Relaxed crystal structures

AlGeTe3 (P-31m), relaxed in r2SCAN:
{"group": "P-31m", "cell": {"a": 6.965, "c": 7.465}, "sites": [["Al", "2c", "1/3", "2/3", 0], ["Ge", "2e", 0, 0, 0.1599], ["Te", "6k", 0.3619, 0, 0.2369]]}

NaYTe4 (P4/nbm), relaxed in r2SCAN:
{"group": "P4/nbm", "origin": 2, "cell": {"a": 6.818, "c": 8.077}, "sites": [["Na", "2a", 0.25, 0.25, 0], ["Y", "2b", 0.25, 0.25, 0.5], ["Te", "8m", 0.1048, 0.8952, 0.2693]]}

NaYTe4 (P4/nbm), relaxed in r2SCANh:
{"group": "P4/nbm", "origin": 2, "cell": {"a": 6.818, "c": 8.053}, "sites": [["Na", "2a", 0.25, 0.25, 0], ["Y", "2b", 0.25, 0.25, 0.5], ["Te", "8m", 0.1059, 0.8941, 0.2697]]}

ScOsP (Ima2), relaxed in r2SCAN:
{"group": "Ima2", "cell": {"a": 7.297, "b": 11.272, "c": 6.53}, "sites": [["Sc", "4b", 0.25, 0.1991, 0.045], ["Sc", "4b", 0.25, 0.7882, 0.0355], ["Sc", "4b", 0.25, -0.0029, 0.6603], ["Os", "4a", 0, 0, 0.0029], ["Os", "8c", 0.0183, 0.1231, 0.3709], ["P", "4b", 0.25, 0.9841, 0.2527], ["P", "8c", 0.0015, 0.3331, 0.2477]]}

ScOsP (R3), relaxed in r2SCAN:
{"group": "R3", "cell": {"a": 11.34, "c": 10.837}, "sites": [["Sc", "9b", 0.8044, 0.5294, -0.0061], ["Sc", "9b", 0.8114, 0.9512, 0.0015], ["Sc", "9b", 0.4002, 0.5306, 0], ["Os", "9b", 0.5858, 0.7508, 0.1593], ["Os", "9b", 0.5866, 0.5045, 0.1525], ["Os", "9b", 0.8311, 0.7492, 0.1843], ["P", "9b", 0.6916, 0.6803, 0.001], ["P", "9b", -0.004, 0.6639, 0.1647], ["P", "3a", 0, 0, 0.1695], ["P", "3a", 0, 0, 0.4974], ["P", "3a", 0, 0, 0.8279]]}

LaCd3As3 (Cmcm), relaxed in r2SCAN:
{"group": "Cmcm", "cell": {"a": 4.441, "b": 7.704, "c": 21.604}, "sites": [["La", "4a", 0, 0, 0], ["Cd", "4c", 0, 0.7145, 0.25], ["Cd", "8f", 0, 0.3307, 0.1274], ["As", "4c", 0, 0.3826, 0.25], ["As", "8f", 0, 0.6657, 0.0793]]}
